Relaxed structures: Pnma LaScO3(100) on F-43m AlP(110)

1 cell of LaScO3(100) on 2 of AlP(110), with [001] along [001]; the film is strained by −3.7% and −4.4% in the plane and +3.6% along its normal. The learned potential PET-MAD placed the film on the substrate, for up to three pairs of terminations. DFT then relaxed up to 6 Å on each side of the interface, with the rest of the substrate held and the rest of the film rigid, and the same atoms of each slab alone.

The interface (20 Al, 14 La, 42 O, 20 P and 14 Sc atoms), relaxed in r2SCAN+rVV10:
110
Lattice="0 5.4636 0 -7.7267 0 0 0 0 53.76" pbc="T T F"
P -3.868 1.223 7.429
P -0.005 1.223 7.429
Al -5.799 2.326 8.037
Al -1.936 2.326 8.037
Al -3.864 0.003 9.451
Al -0.001 0.003 9.451
P -5.797 4.099 9.546
P -1.934 4.099 9.546
P -3.863 1.342 11.444
P 0 1.342 11.444
Al -5.794 2.717 11.483
Al -1.93 2.717 11.483
Al -3.863 0 13.391
Al 0 0 13.391
P -5.795 4.098 13.391
P -1.932 4.098 13.391
P -3.863 1.366 15.323
P 0 1.366 15.323
Al -5.795 2.732 15.323
Al -1.932 2.732 15.323
Al -3.863 0 17.254
Al 0 0 17.254
P -5.795 4.098 17.254
P -1.932 4.098 17.254
P -3.863 1.366 19.186
P 0 1.366 19.186
Al -5.795 2.732 19.186
Al -1.932 2.732 19.186
P -5.794 4.098 21.121
P -1.93 4.083 21.135
Al -3.857 5.458 21.111
Al -0.004 5.458 21.111
P -7.725 1.368 23.038
P -3.861 1.368 23.039
Al -5.793 2.725 23.051
Al -1.93 2.738 23.093
Al -7.651 5.409 24.903
Al -3.931 5.408 24.904
P -5.792 3.94 25.057
P -1.929 4.051 25.064
O -7.571 0.805 26.462
O -4.008 0.805 26.462
Sc -7.661 2.6 27.45
Sc -3.916 2.6 27.45
La -1.925 5.459 27.671
O -1.925 2.281 27.791
La -5.789 5.356 27.932
O -5.788 2.953 28.002
O -3.548 4.192 28.778
O -0.303 4.192 28.777
O -7.482 1.42 29.255
O -4.094 1.42 29.254
La -1.925 2.652 30.176
O -5.788 4.828 30.349
Sc -7.709 5.303 30.57
Sc -3.867 5.303 30.57
O -1.925 0.332 30.665
La -5.788 2.521 30.685
O -3.472 3.649 31.726
O -0.379 3.649 31.726
O -7.328 0.934 32.284
O -4.246 0.933 32.284
La -1.925 5.247 33.148
O -5.79 3.139 33.28
Sc -7.72 2.59 33.495
Sc -3.856 2.59 33.494
O -1.924 2.045 33.712
La -5.787 5.398 33.838
O -3.463 4.25 34.697
O -0.378 4.249 34.698
O -7.33 1.518 35.288
O -4.247 1.516 35.285
La -1.923 2.668 36.149
O -5.787 4.777 36.274
Sc -7.719 5.322 36.491
Sc -3.855 5.322 36.489
O -1.926 0.408 36.706
La -5.789 2.514 36.837
O -3.465 3.665 37.702
O -0.386 3.665 37.702
O -7.328 0.934 38.279
O -4.246 0.933 38.279
La -1.925 5.247 39.143
O -5.79 3.139 39.275
Sc -7.72 2.59 39.49
Sc -3.856 2.59 39.489
O -1.924 2.045 39.706
La -5.787 5.398 39.833
O -3.463 4.25 40.692
O -0.378 4.249 40.693
O -7.33 1.518 41.283
O -4.247 1.516 41.28
La -1.923 2.662 42.102
O -5.788 4.765 42.281
Sc -7.721 5.336 42.491
Sc -3.855 5.336 42.49
O -1.925 0.406 42.704
La -5.788 2.478 42.862
O -3.499 3.638 43.653
O -0.348 3.639 43.655
O -7.334 0.98 44.245
O -4.238 0.981 44.245
La -1.926 5.346 45.199
Sc -3.769 2.738 45.419
Sc -0.083 2.736 45.422
O -5.788 2.852 45.557
La -5.788 5.32 45.81
O -1.925 2.071 45.859
O -3.731 4.51 46.377
O -0.12 4.507 46.38

The strained slab of Pnma LaScO3(100) alone (14 La, 42 O and 14 Sc atoms), relaxed in r2SCAN+rVV10:
70
Lattice="0 5.4636 0 -7.7267 0 0 0 0 33.6" pbc="T T F"
O -7.613 0.624 6.929
O -3.958 0.623 6.93
O -5.785 3.059 7.434
La -1.922 5.169 7.437
O -1.922 2.554 7.478
Sc -7.649 2.414 7.817
Sc -3.922 2.413 7.817
La -5.786 5.269 8.106
O -3.485 4.158 9.06
O -0.359 4.158 9.06
O -7.398 1.518 9.613
O -4.173 1.518 9.613
La -1.922 2.693 10.438
O -5.785 4.777 10.601
Sc -7.722 5.295 10.791
Sc -3.849 5.295 10.79
O -1.922 0.396 10.997
La -5.786 2.499 11.17
O -3.458 3.654 12.019
O -0.387 3.654 12.019
O -7.325 0.926 12.588
O -4.243 0.925 12.589
La -1.923 5.239 13.453
O -5.787 3.131 13.584
Sc -7.717 2.581 13.8
Sc -3.853 2.582 13.799
O -1.921 2.037 14.016
La -5.784 5.389 14.143
O -3.461 4.241 15.002
O -0.376 4.241 15.003
O -7.327 1.509 15.592
O -4.244 1.508 15.59
La -1.92 2.66 16.454
O -5.784 4.769 16.579
Sc -7.716 5.314 16.795
Sc -3.852 5.314 16.794
O -1.924 0.4 17.01
La -5.786 2.506 17.141
O -3.462 3.657 18.006
O -0.383 3.657 18.006
O -7.325 0.926 18.583
O -4.243 0.925 18.583
La -1.923 5.239 19.447
O -5.787 3.131 19.579
Sc -7.717 2.581 19.794
Sc -3.853 2.582 19.794
O -1.921 2.037 20.011
La -5.784 5.389 20.137
O -3.461 4.241 20.996
O -0.376 4.241 20.998
O -7.327 1.509 21.587
O -4.244 1.508 21.585
La -1.92 2.654 22.407
O -5.785 4.757 22.585
Sc -7.718 5.328 22.796
Sc -3.853 5.328 22.795
O -1.922 0.398 23.008
La -5.786 2.469 23.166
O -3.496 3.63 23.957
O -0.345 3.631 23.96
O -7.332 0.971 24.55
O -4.236 0.973 24.549
La -1.923 5.338 25.503
Sc -3.766 2.729 25.723
Sc -0.08 2.728 25.726
O -5.786 2.844 25.861
La -5.786 5.312 26.114
O -1.922 2.063 26.163
O -3.729 4.502 26.682
O -0.117 4.499 26.684
